Relaxed structures from a DFT study of these cases:
- a Se vacancy with added H near the interface of amorphous HfO2 on monolayer WSe2
- a Se vacancy near the interface of amorphous HfO2 on monolayer WSe2

They can include metastable forms and reference structures, such as a clean host or a free molecule. Learned potentials proposed many of the starting structures, and made any amorphous part.

A periodic cell (H9Hf50O104Se32W16, net moment 1 μB), relaxed in r2SCAN+rVV10:
211
Lattice="13.1978 0 0 0 11.4296 0 0 0 20.1295" pbc="T T T"
Se 10.274 3.454 1.545
Se 8.6 6.355 1.533
Se 1.937 0.61 1.575
Se 8.597 0.603 1.569
Se 11.891 0.61 1.568
Se 3.637 3.417 1.625
Se 6.928 3.447 1.558
Se 0.348 3.452 1.576
Se 1.98 6.302 1.588
Se 5.251 6.323 1.569
Se 11.912 6.311 1.557
Se 0.336 9.169 1.569
Se 3.602 9.169 1.578
Se 6.961 9.235 1.592
Se 10.258 9.191 1.562
Se 5.266 0.619 1.69
W 8.62 2.521 3.212
W 11.89 2.508 3.241
W 3.615 5.346 3.247
W 0.326 5.357 3.242
W 6.955 5.381 3.186
W 10.253 5.369 3.199
W 1.979 8.211 3.247
W 8.607 8.248 3.225
W 11.89 8.213 3.23
W 5.284 8.256 3.217
W 3.549 11.041 3.23
W 10.258 11.089 3.236
W 1.974 2.492 3.275
W 5.312 2.548 3.311
W 0.319 11.074 3.253
W 6.984 11.114 3.295
Se 5.296 6.327 4.835
Se 1.939 0.596 4.937
Se 8.665 0.642 4.921
Se 11.886 0.611 4.922
Se 0.316 3.469 4.921
Se 3.609 3.464 4.939
Se 7.024 3.526 4.88
Se 10.245 3.486 4.888
Se 1.961 6.309 4.904
Se 8.601 6.325 4.853
Se 11.873 6.313 4.904
Se 3.633 9.136 4.914
Se 0.326 9.16 4.915
Se 6.949 9.173 4.907
Se 10.252 9.179 4.906
H 4.191 11.418 4.906
Se 5.621 0.809 5.209
H 5.801 6.709 7.053
H 2.801 5.706 7.223
O 5.453 3.47 7.263
H 8.51 7.032 7.326
H 0.393 0.382 7.536
O 3.537 6.115 7.699
O 0.154 10.881 7.696
O 0.971 2.11 7.765
O 11.011 2.518 7.825
O 6.133 6.346 7.888
O 8.422 7.729 7.992
Hf 5.997 1.745 8.07
O 2.851 9.412 8.183
O 4.048 0.991 8.27
O 8.001 1.379 8.461
O 13.129 5.07 8.481
O 1.067 7.7 8.546
Hf 12.719 3.194 8.621
Hf 5.014 4.729 8.728
O 11.961 8.666 8.908
O 6.054 11.166 8.933
O 10.707 6.413 9.031
Hf 2.423 1.916 9.08
O 3.187 3.825 9.139
Hf 3.016 7.551 9.121
Hf 0.674 9.681 9.107
Hf 10.033 8.279 9.307
O 5.029 8.552 9.339
Hf 4.098 10.51 9.279
Hf 9.954 2.035 9.355
Hf 6.852 7.499 9.476
O 8.8 3.763 9.602
Hf 12.761 6.717 9.561
O 5.838 2.936 9.697
O 9.894 11.225 9.717
O 8.131 9.213 9.845
O 2.116 11.421 9.789
Hf 7.832 11.244 9.877
O 0.863 2.942 10.236
O 6.514 5.506 10.177
O 4.093 6.067 10.22
O 11.773 1.353 10.283
O 11.329 3.663 10.325
Hf 9.944 5.202 10.6
O 1.65 6.265 10.608
O 2.274 9.062 10.618
O 8.813 7.044 10.724
O 13.077 10.597 10.924
Hf 7.322 3.337 11.013
Hf 2.378 4.387 11.002
O 8.402 1.463 11.095
O 3.197 2.123 11.116
O 13.137 8.046 11.197
O 10.508 8.992 11.217
O 4.294 10.785 11.348
Hf 11.183 11.119 11.349
O 11.595 6.085 11.4
O 6.405 7.858 11.579
O 7.077 10.511 11.682
Hf 12.655 2.666 11.813
Hf 1.722 11.021 11.826
Hf 5.249 6.079 11.894
O 8.881 4.354 12.12
Hf 1.734 7.763 12.134
Hf 8.461 8.756 12.066
O 6.301 1.921 12.289
Hf 4.399 1.305 12.425
O 0.894 4.255 12.388
O 3.779 4.69 12.389
O 6.357 4.457 12.51
O 3.833 7.822 12.453
Hf 5.286 9.382 12.595
O 0.777 1.263 12.659
O 11.274 1.252 12.748
Hf 11.71 7.671 12.66
O 9.383 10.678 12.875
Hf 7.651 0.533 13.121
O 1.376 9.522 13.163
O 2.965 0.179 13.361
O 11.801 3.724 13.351
O 9.75 8.059 13.502
O 0.454 7.119 13.611
O 5.616 11.309 13.616
O 7.155 8.947 13.703
O 11.916 9.546 13.666
O 8.568 2.26 13.798
Hf 7.861 4.236 13.928
O 3.702 2.489 13.992
Hf 0.055 5.065 14.139
O 7.991 6.237 14.092
O 5.236 6.315 14.059
O 11.456 6.21 14.158
Hf 10.545 2.414 14.254
Hf 4.282 4.372 14.434
Hf 1.886 1.543 14.469
O 2.675 5.609 14.591
O 4.802 9.01 14.621
O 0.707 3.144 14.846
Hf 10.235 10.05 14.784
O 6.245 3.887 15.069
O 9.618 4.272 15.141
Hf 6.645 7.542 15.082
Hf 0.344 9.415 15.055
O 7.72 11.347 15.107
Hf 9.763 6.504 15.156
O 10.229 0.667 15.302
Hf 3.499 7.301 15.261
O 1.227 11.253 15.447
Hf 5.641 10.74 15.552
O 2.064 8.607 15.783
O 10.166 8.362 15.938
O 11.937 10.321 16.031
O 11.518 2.608 16.103
O 13.164 5.201 16.164
O 7.955 6.847 16.438
O 5.197 7.107 16.405
O 2.302 2.087 16.484
O 4.231 3.998 16.537
O 6.079 1.146 16.625
O 6.682 9.347 16.589
O 12.893 8.026 16.831
O 4.024 11.075 16.805
Hf 8.321 0.785 16.927
O 8.142 2.87 16.867
Hf 0.254 3.232 16.905
Hf 11.412 0.589 17.142
Hf 6.205 3.397 17.064
O 10.215 5.85 17.097
O 2.952 6.587 17.08
O 9.623 10.613 17.164
Hf 10.105 3.736 17.26
Hf 1.955 0.155 17.412
O 0.097 1.198 17.606
Hf 1.688 8.017 17.834
Hf 10.816 8.918 17.793
Hf 12.379 6.136 17.911
O 9.977 1.696 17.994
O 6.459 5.14 18.044
Hf 3.224 3.122 18.093
O 11.91 4.109 18.173
Hf 4.744 6.476 18.225
Hf 8.174 6.436 18.321
O 1.396 9.961 18.323
Hf 5.094 0.506 18.409
O 1.431 3.777 18.381
O 7.319 0.058 18.524
Hf 7.091 9.433 18.542
O 8.875 8.376 18.599
O 5.244 2.579 18.656
O 11.748 10.556 18.708
O 3.129 1.131 18.792
O 9.014 4.578 18.925
O 0.81 6.628 18.889
O 11.284 7.427 18.943
O 6.463 7.5 18.907
O 3.622 8.099 18.904
H 12.69 10.431 18.928
H 4.126 8.929 19.134
O 3.639 4.972 19.155
O 5.274 10.101 19.169
H 2.717 5.287 19.25
H 8.484 3.985 19.474

A periodic cell (H9Hf50O104Se32W16, charge +1), relaxed in r2SCAN+rVV10:
211
Lattice="13.1978 0 0 0 11.4296 0 0 0 20.1295" pbc="T T T"
Se 8.708 0.66 1.53
Se 7.02 3.513 1.52
Se 10.369 3.51 1.532
Se 5.328 6.38 1.544
Se 8.689 6.403 1.514
Se 7.048 9.265 1.545
Se 2.059 0.65 1.618
Se 5.36 0.684 1.589
Se 12.001 0.663 1.578
Se 0.43 3.514 1.569
Se 3.693 3.49 1.591
Se 2.06 6.39 1.588
Se 12.001 6.375 1.556
Se 0.43 9.24 1.582
Se 10.358 9.249 1.553
Se 3.689 9.279 1.6
W 5.382 2.596 3.233
W 8.699 2.573 3.181
W 11.98 2.567 3.24
W 0.412 5.418 3.239
W 3.701 5.413 3.225
W 7.033 5.433 3.164
W 10.337 5.423 3.188
W 5.372 8.311 3.192
W 8.694 8.3 3.198
W 11.98 8.274 3.234
W 10.34 11.147 3.228
W 7.057 11.163 3.211
W 2.057 2.561 3.266
W 2.072 8.295 3.26
W 0.418 11.127 3.278
W 3.728 11.15 3.277
Se 7.076 3.549 4.837
Se 5.383 6.388 4.817
Se 8.676 6.377 4.833
Se 2.07 0.66 4.944
Se 5.433 0.7 4.912
Se 8.696 0.689 4.879
Se 11.961 0.671 4.922
Se 0.404 3.531 4.922
Se 3.71 3.524 4.902
Se 10.314 3.537 4.872
Se 2.053 6.374 4.891
Se 11.953 6.368 4.9
Se 0.414 9.216 4.932
Se 3.749 9.226 4.917
Se 7.037 9.244 4.862
Se 10.325 9.236 4.895
H 5.829 6.657 7.047
H 3.523 0.775 7.079
H 2.874 5.697 7.059
O 5.465 3.448 7.244
H 8.481 7.028 7.305
H 0.335 0.357 7.526
O 3.519 6.036 7.695
O 0.128 10.852 7.696
O 0.909 2.079 7.778
O 10.953 2.503 7.825
O 6.118 6.308 7.905
O 3.9 0.94 7.965
Hf 6.048 1.747 8.03
O 8.382 7.718 7.976
O 2.84 9.345 8.138
O 7.976 1.326 8.394
O 13.08 5.045 8.495
O 1.012 7.667 8.519
Hf 12.65 3.176 8.618
Hf 4.991 4.692 8.724
O 11.918 8.659 8.896
O 10.657 6.407 9.014
O 5.894 11.292 9.031
Hf 2.311 1.904 9.132
Hf 2.946 7.479 9.077
Hf 0.634 9.649 9.105
O 3.192 3.74 9.171
Hf 9.991 8.279 9.284
Hf 4.047 10.364 9.339
Hf 9.921 2.01 9.371
O 5.008 8.523 9.363
Hf 12.7 6.704 9.549
Hf 6.846 7.452 9.484
O 8.754 3.736 9.593
O 5.813 2.854 9.665
O 9.845 11.219 9.738
O 2.123 11.372 9.742
O 8.073 9.211 9.819
Hf 7.772 11.231 9.886
O 0.838 2.926 10.231
O 6.469 5.438 10.183
O 4.048 6.026 10.202
O 11.753 1.339 10.268
O 11.286 3.642 10.325
Hf 9.901 5.185 10.582
O 1.615 6.261 10.582
O 2.286 9.027 10.562
O 8.756 7.03 10.688
O 13.08 10.6 10.908
Hf 7.274 3.335 11.019
Hf 2.339 4.416 10.99
O 8.349 1.453 11.053
O 3.158 1.961 11.106
O 13.113 8.043 11.169
O 10.469 8.975 11.197
Hf 11.172 11.097 11.347
O 11.55 6.082 11.377
O 4.217 10.71 11.398
O 6.377 7.821 11.58
O 7.039 10.494 11.68
Hf 12.627 2.65 11.822
Hf 1.735 11.045 11.821
Hf 5.204 6.055 11.898
O 8.832 4.348 12.101
Hf 1.709 7.777 12.119
Hf 8.433 8.739 12.067
O 6.277 1.906 12.293
O 0.864 4.251 12.369
O 3.737 4.659 12.376
Hf 4.386 1.265 12.463
O 6.31 4.437 12.525
O 3.8 7.787 12.451
Hf 5.26 9.34 12.618
O 11.252 1.239 12.734
O 0.764 1.259 12.651
Hf 11.685 7.66 12.65
O 9.352 10.662 12.867
Hf 7.63 0.513 13.13
O 1.36 9.529 13.129
O 11.782 3.712 13.346
O 2.94 0.162 13.401
O 9.726 8.028 13.478
O 0.439 7.114 13.588
O 11.889 9.539 13.646
O 5.596 11.282 13.621
O 7.136 8.923 13.702
O 8.551 2.245 13.772
Hf 7.835 4.218 13.933
O 3.68 2.477 13.987
Hf 0.044 5.061 14.142
O 7.967 6.217 14.092
O 11.445 6.199 14.146
O 5.205 6.297 14.055
Hf 10.524 2.407 14.254
Hf 4.262 4.354 14.442
Hf 1.863 1.536 14.484
O 2.647 5.584 14.591
O 4.777 8.987 14.627
O 0.684 3.139 14.839
Hf 10.206 10.046 14.787
Hf 0.321 9.413 15.044
O 6.226 3.873 15.075
O 9.598 4.252 15.126
Hf 9.746 6.486 15.149
Hf 6.626 7.522 15.091
O 7.702 11.336 15.104
O 10.216 0.66 15.289
Hf 3.47 7.278 15.264
O 1.198 11.242 15.449
Hf 5.615 10.723 15.567
O 2.031 8.588 15.767
O 10.149 8.347 15.919
O 11.917 10.31 16.015
O 11.499 2.6 16.099
O 13.145 5.196 16.161
O 7.944 6.83 16.436
O 5.177 7.083 16.403
O 2.282 2.079 16.482
O 4.213 3.982 16.531
O 6.062 1.125 16.63
O 6.665 9.332 16.586
O 12.863 8.022 16.836
O 4 11.062 16.81
Hf 8.302 0.774 16.932
O 8.124 2.858 16.861
Hf 0.233 3.224 16.905
Hf 11.396 0.577 17.135
Hf 6.192 3.396 17.075
O 10.207 5.831 17.081
O 2.933 6.584 17.084
O 9.607 10.595 17.134
Hf 10.088 3.723 17.261
Hf 1.937 0.147 17.417
O 0.078 1.192 17.603
Hf 1.664 8.011 17.835
Hf 10.809 8.9 17.779
Hf 12.363 6.12 17.916
O 9.959 1.679 17.988
O 6.443 5.136 18.047
Hf 3.207 3.117 18.093
O 11.893 4.094 18.172
Hf 4.729 6.481 18.235
Hf 8.165 6.431 18.323
O 1.376 9.954 18.322
Hf 5.078 0.499 18.417
O 1.414 3.776 18.373
O 7.312 0.052 18.531
Hf 7.085 9.427 18.544
O 8.867 8.369 18.585
O 5.227 2.575 18.657
O 11.725 10.545 18.697
O 3.111 1.127 18.79
O 9.001 4.57 18.921
O 0.793 6.622 18.89
O 11.257 7.406 18.937
O 6.457 7.496 18.902
O 3.596 8.093 18.92
H 12.664 10.426 18.933
O 3.62 4.974 19.143
H 4.099 8.926 19.143
H 2.697 5.291 19.234
O 5.263 10.09 19.157
H 8.473 3.983 19.48

A periodic cell (H9Hf50O104Se32W16, charge +1), relaxed in r2SCAN+rVV10:
211
Lattice="13.1978 0 0 0 11.4296 0 0 0 20.1295" pbc="T T T"
Se 8.68 0.649 1.536
Se 6.997 3.499 1.525
Se 10.341 3.495 1.54
Se 5.307 6.36 1.543
Se 8.666 6.385 1.518
Se 7.027 9.251 1.544
Se 2.029 0.643 1.602
Se 5.339 0.677 1.582
Se 11.97 0.652 1.576
Se 0.403 3.5 1.575
Se 3.668 3.476 1.595
Se 2.037 6.365 1.589
Se 11.981 6.351 1.572
Se 0.4 9.223 1.573
Se 10.333 9.235 1.554
Se 3.666 9.263 1.599
W 5.358 2.579 3.237
W 8.671 2.56 3.19
W 11.952 2.553 3.245
W 0.393 5.401 3.25
W 3.678 5.4 3.229
W 7.008 5.417 3.169
W 10.312 5.406 3.197
W 2.037 8.272 3.247
W 5.359 8.289 3.186
W 8.67 8.286 3.199
W 11.954 8.259 3.234
W 10.313 11.133 3.231
W 7.025 11.15 3.212
W 2.029 2.542 3.267
W 0.396 11.117 3.267
W 3.696 11.154 3.263
Se 7.045 3.535 4.846
Se 5.36 6.374 4.818
Se 8.65 6.365 4.837
Se 2.041 0.642 4.943
Se 5.394 0.682 4.914
Se 8.665 0.672 4.883
Se 11.94 0.653 4.921
Se 0.38 3.511 4.928
Se 3.685 3.506 4.905
Se 10.288 3.519 4.881
Se 2.033 6.362 4.897
Se 11.93 6.354 4.906
Se 0.388 9.206 4.924
Se 3.724 9.218 4.872
Se 7.013 9.23 4.861
Se 10.3 9.221 4.895
H 5.842 6.602 7.027
H 2.884 9.452 7.018
H 2.871 5.607 7.076
O 5.448 3.388 7.275
H 8.476 7.017 7.307
H 0.341 0.303 7.551
O 3.524 5.978 7.686
O 0.089 10.81 7.728
O 0.947 2.068 7.774
O 10.998 2.506 7.835
O 6.136 6.265 7.889
O 8.378 7.707 7.98
O 2.845 9.403 7.985
Hf 5.969 1.684 8.103
O 4.033 0.909 8.268
O 7.974 1.313 8.454
O 13.135 5.038 8.481
O 1.043 7.686 8.493
Hf 12.704 3.161 8.632
Hf 5.022 4.657 8.737
O 11.904 8.641 8.876
O 10.664 6.387 8.99
O 6.016 11.126 9.031
Hf 2.406 1.856 9.066
Hf 2.98 7.422 9.09
O 3.226 3.72 9.242
O 4.971 8.493 9.239
Hf 0.572 9.637 9.179
Hf 9.985 8.258 9.293
Hf 4.106 10.444 9.335
Hf 9.932 2.002 9.353
Hf 12.716 6.698 9.502
Hf 6.822 7.462 9.458
O 8.791 3.739 9.602
O 5.835 2.862 9.718
O 9.891 11.198 9.738
O 2.08 11.329 9.699
O 8.093 9.183 9.838
Hf 7.836 11.215 9.908
O 6.486 5.459 10.18
O 4.064 6.027 10.193
O 11.73 1.37 10.304
O 0.865 2.918 10.254
O 11.34 3.692 10.336
O 2.394 8.99 10.395
Hf 9.931 5.193 10.582
O 1.638 6.288 10.564
O 8.79 7.023 10.718
O 13.093 10.676 10.938
Hf 7.329 3.314 11.032
Hf 2.315 4.431 10.993
O 8.416 1.452 11.093
O 3.071 1.781 11.141
O 13.155 8.126 11.082
O 10.483 8.98 11.197
O 11.599 6.139 11.339
O 4.289 10.719 11.361
Hf 11.172 11.118 11.395
O 6.358 7.837 11.543
O 7.089 10.486 11.709
Hf 12.611 2.724 11.828
Hf 1.743 11.294 11.766
Hf 5.226 6.044 11.888
Hf 1.738 7.87 12.05
O 8.876 4.352 12.114
Hf 8.448 8.732 12.073
O 6.324 1.902 12.299
O 0.856 4.307 12.38
O 3.75 4.646 12.363
O 3.798 7.81 12.434
Hf 4.434 1.273 12.472
O 6.346 4.441 12.518
Hf 11.711 7.703 12.617
Hf 5.273 9.342 12.621
O 0.761 1.358 12.715
O 11.27 1.28 12.759
O 9.384 10.673 12.884
O 1.433 9.657 13.012
Hf 7.67 0.517 13.147
O 2.974 0.22 13.398
O 11.816 3.753 13.399
O 0.483 7.191 13.518
O 9.769 8.069 13.5
O 11.919 9.621 13.527
O 5.613 11.287 13.619
O 7.122 8.893 13.698
O 8.558 2.262 13.803
Hf 7.863 4.242 13.936
O 3.756 2.517 13.99
O 5.212 6.316 14.024
O 8.004 6.242 14.093
O 11.492 6.256 14.137
Hf 0.087 5.125 14.185
Hf 10.541 2.429 14.271
Hf 1.935 1.631 14.499
Hf 4.287 4.403 14.459
O 2.638 5.609 14.583
O 4.743 9.007 14.629
Hf 0.427 9.597 14.837
Hf 10.265 10.046 14.799
O 0.749 3.222 14.88
O 6.25 3.927 15.088
O 9.621 4.271 15.133
Hf 6.632 7.515 15.107
O 7.71 11.31 15.114
Hf 9.788 6.499 15.163
O 10.204 0.671 15.298
Hf 3.427 7.316 15.255
O 1.296 11.316 15.413
Hf 5.625 10.727 15.568
O 1.892 8.56 15.736
O 10.21 8.348 15.942
O 12.028 10.367 15.894
O 11.523 2.595 16.102
O 13.112 5.231 16.219
O 7.96 6.835 16.443
O 5.143 7.05 16.372
O 2.333 2.1 16.496
O 4.227 4.017 16.544
O 6.073 1.129 16.626
O 6.641 9.304 16.58
O 4.014 11.063 16.815
Hf 8.345 0.752 16.921
O 8.142 2.837 16.861
Hf 0.232 3.25 16.928
Hf 11.429 0.548 17.122
Hf 6.213 3.398 17.073
O 10.207 5.817 17.097
O 2.885 6.628 17.069
O 12.724 7.971 17.102
O 9.693 10.567 17.105
Hf 10.093 3.707 17.271
Hf 1.965 0.16 17.422
O 0.112 1.188 17.582
Hf 1.575 7.999 17.849
Hf 10.825 8.822 17.845
O 9.988 1.651 17.981
O 6.452 5.136 18.044
Hf 3.223 3.131 18.109
Hf 12.326 6.091 18.064
O 11.882 4.042 18.213
Hf 4.706 6.485 18.218
Hf 8.172 6.422 18.334
O 1.384 9.959 18.31
Hf 5.096 0.508 18.416
O 1.418 3.762 18.401
O 7.339 0.017 18.503
Hf 7.049 9.405 18.548
O 8.831 8.376 18.591
O 5.241 2.583 18.658
O 11.79 10.49 18.652
O 3.129 1.132 18.798
H 12.743 10.368 18.843
O 8.995 4.549 18.924
O 6.428 7.478 18.898
O 3.566 8.084 18.912
O 0.805 6.592 18.973
O 3.604 4.995 19.145
O 11.11 7.296 19.061
H 2.681 5.31 19.248
H 4.048 8.914 19.158
O 5.25 10.105 19.17
H 8.464 3.965 19.483

A periodic cell (H9Hf50O104Se32W16, charge +1), relaxed in r2SCAN+rVV10:
211
Lattice="13.1978 0 0 0 11.4296 0 0 0 20.1295" pbc="T T T"
Se 8.667 0.625 1.541
Se 6.983 3.478 1.53
Se 10.332 3.475 1.539
Se 8.655 6.372 1.524
Se 5.317 0.648 1.634
Se 11.964 0.627 1.588
Se 0.4 3.476 1.582
Se 3.659 3.454 1.607
Se 5.294 6.346 1.556
Se 11.964 6.344 1.559
Se 2.026 6.354 1.592
Se 0.397 9.207 1.596
Se 3.653 9.25 1.634
Se 7.009 9.231 1.562
Se 10.319 9.212 1.561
Se 2.024 0.617 1.655
W 8.663 2.541 3.191
W 11.939 2.533 3.25
W 0.376 5.391 3.245
W 3.661 5.377 3.24
W 7.002 5.397 3.174
W 10.302 5.39 3.195
W 11.943 8.24 3.243
W 5.344 8.268 3.212
W 8.656 8.266 3.212
W 7.029 11.123 3.234
W 10.301 11.11 3.237
W 2.024 2.536 3.295
W 5.348 2.575 3.257
W 2.028 8.246 3.277
W 0.369 11.091 3.3
W 3.676 11.117 3.337
Se 5.352 6.337 4.828
Se 8.644 6.342 4.844
Se 11.901 0.64 4.941
Se 5.444 0.694 4.931
Se 8.668 0.659 4.895
Se 0.352 3.518 4.934
Se 3.682 3.502 4.935
Se 7.048 3.525 4.855
Se 10.276 3.505 4.883
Se 2.012 6.327 4.913
Se 11.915 6.335 4.908
Se 3.714 9.107 4.947
Se 7.008 9.204 4.887
Se 10.289 9.2 4.905
Se 1.885 0.704 5.036
Se 0.368 9.172 4.953
H 3.356 11.229 5.103
H 5.76 6.73 7.066
O 5.468 3.444 7.257
H 2.743 5.621 7.334
H 8.503 6.994 7.344
H 0.359 0.379 7.582
O 3.516 6.084 7.687
O 0.144 10.863 7.685
O 0.947 2.093 7.759
O 10.994 2.506 7.818
O 6.104 6.345 7.884
O 8.408 7.709 7.988
Hf 5.965 1.742 8.12
O 4.02 0.972 8.245
O 2.845 9.392 8.161
O 7.972 1.363 8.448
O 13.119 5.059 8.463
O 1.053 7.688 8.538
Hf 12.698 3.187 8.625
Hf 5 4.724 8.723
O 11.946 8.652 8.901
O 6.027 11.154 8.946
O 10.693 6.399 9.024
Hf 2.402 1.903 9.081
O 3.175 3.809 9.123
Hf 3.002 7.537 9.12
Hf 0.653 9.663 9.112
Hf 10.019 8.266 9.307
O 5.011 8.534 9.34
Hf 4.074 10.49 9.279
Hf 9.938 2.024 9.353
Hf 6.839 7.487 9.48
O 8.784 3.752 9.598
Hf 12.748 6.703 9.555
O 5.805 2.917 9.714
O 9.88 11.218 9.712
O 8.116 9.2 9.837
O 2.098 11.406 9.781
Hf 7.818 11.228 9.876
O 0.85 2.934 10.231
O 6.499 5.487 10.165
O 4.077 6.04 10.215
O 11.757 1.347 10.281
O 11.318 3.657 10.318
Hf 9.932 5.193 10.597
O 1.639 6.253 10.598
O 2.269 9.046 10.6
O 8.8 7.033 10.721
O 13.066 10.59 10.921
Hf 7.315 3.333 11.019
Hf 2.368 4.377 10.999
O 8.388 1.455 11.084
O 3.183 2.107 11.108
O 13.129 8.04 11.185
O 10.496 8.982 11.212
O 4.269 10.774 11.349
Hf 11.17 11.11 11.348
O 11.585 6.08 11.392
O 6.394 7.844 11.574
O 7.066 10.501 11.677
Hf 12.645 2.657 11.815
Hf 1.714 11.019 11.825
Hf 5.233 6.068 11.894
O 8.869 4.341 12.116
Hf 1.722 7.754 12.127
Hf 8.45 8.746 12.067
O 6.292 1.916 12.289
Hf 4.388 1.3 12.426
O 0.885 4.248 12.384
O 3.764 4.68 12.39
O 3.822 7.808 12.439
O 6.349 4.453 12.509
Hf 5.271 9.372 12.588
O 11.265 1.243 12.748
O 0.768 1.257 12.657
Hf 11.701 7.665 12.655
O 9.372 10.67 12.871
Hf 7.641 0.526 13.117
O 1.371 9.515 13.155
O 2.954 0.176 13.363
O 11.792 3.716 13.351
O 9.742 8.052 13.501
O 0.445 7.112 13.604
O 5.604 11.301 13.606
O 7.141 8.938 13.698
O 11.907 9.54 13.661
O 8.559 2.252 13.795
Hf 7.85 4.227 13.931
O 3.691 2.484 13.991
Hf 0.047 5.059 14.14
O 7.983 6.229 14.087
O 5.221 6.308 14.058
O 11.448 6.204 14.154
Hf 10.536 2.405 14.254
Hf 4.267 4.368 14.439
Hf 1.877 1.539 14.47
O 2.662 5.606 14.598
O 4.784 9.003 14.613
O 0.699 3.141 14.849
Hf 10.227 10.041 14.78
Hf 0.336 9.414 15.05
O 6.233 3.884 15.071
O 9.61 4.265 15.141
Hf 6.631 7.533 15.073
O 7.706 11.341 15.102
Hf 9.754 6.498 15.153
O 10.214 0.659 15.307
Hf 3.484 7.299 15.265
O 1.217 11.246 15.446
Hf 5.627 10.734 15.54
O 2.045 8.601 15.792
O 10.159 8.355 15.936
O 11.928 10.314 16.029
O 11.51 2.6 16.105
O 13.15 5.197 16.167
O 7.943 6.844 16.431
O 5.186 7.107 16.405
O 2.294 2.079 16.486
O 4.22 3.993 16.54
O 6.067 1.139 16.619
O 6.671 9.34 16.574
O 4.012 11.064 16.802
Hf 8.313 0.778 16.92
O 8.132 2.863 16.869
Hf 0.243 3.227 16.907
O 12.876 8.021 16.85
Hf 11.402 0.581 17.143
Hf 6.195 3.389 17.063
O 10.199 5.846 17.102
O 2.945 6.593 17.091
O 9.612 10.602 17.171
Hf 10.097 3.727 17.259
Hf 1.943 0.147 17.412
O 0.088 1.191 17.608
Hf 1.675 8.013 17.847
Hf 10.815 8.909 17.79
Hf 12.369 6.13 17.917
O 9.967 1.689 17.997
O 6.451 5.132 18.047
Hf 3.215 3.111 18.09
O 11.899 4.103 18.178
Hf 4.739 6.474 18.225
Hf 8.172 6.428 18.307
O 1.389 9.957 18.339
Hf 5.084 0.493 18.396
O 1.423 3.769 18.386
O 7.309 0.052 18.52
Hf 7.091 9.426 18.518
O 8.87 8.366 18.601
O 5.234 2.566 18.659
O 11.747 10.547 18.711
O 3.118 1.119 18.797
O 9.004 4.568 18.931
O 0.8 6.621 18.903
O 6.46 7.495 18.904
H 12.696 10.42 18.905
O 11.272 7.418 18.955
O 3.606 8.078 18.957
O 3.63 4.969 19.157
H 2.704 5.284 19.223
H 4.117 8.911 19.157
O 5.275 10.092 19.172
H 8.444 3.969 19.442
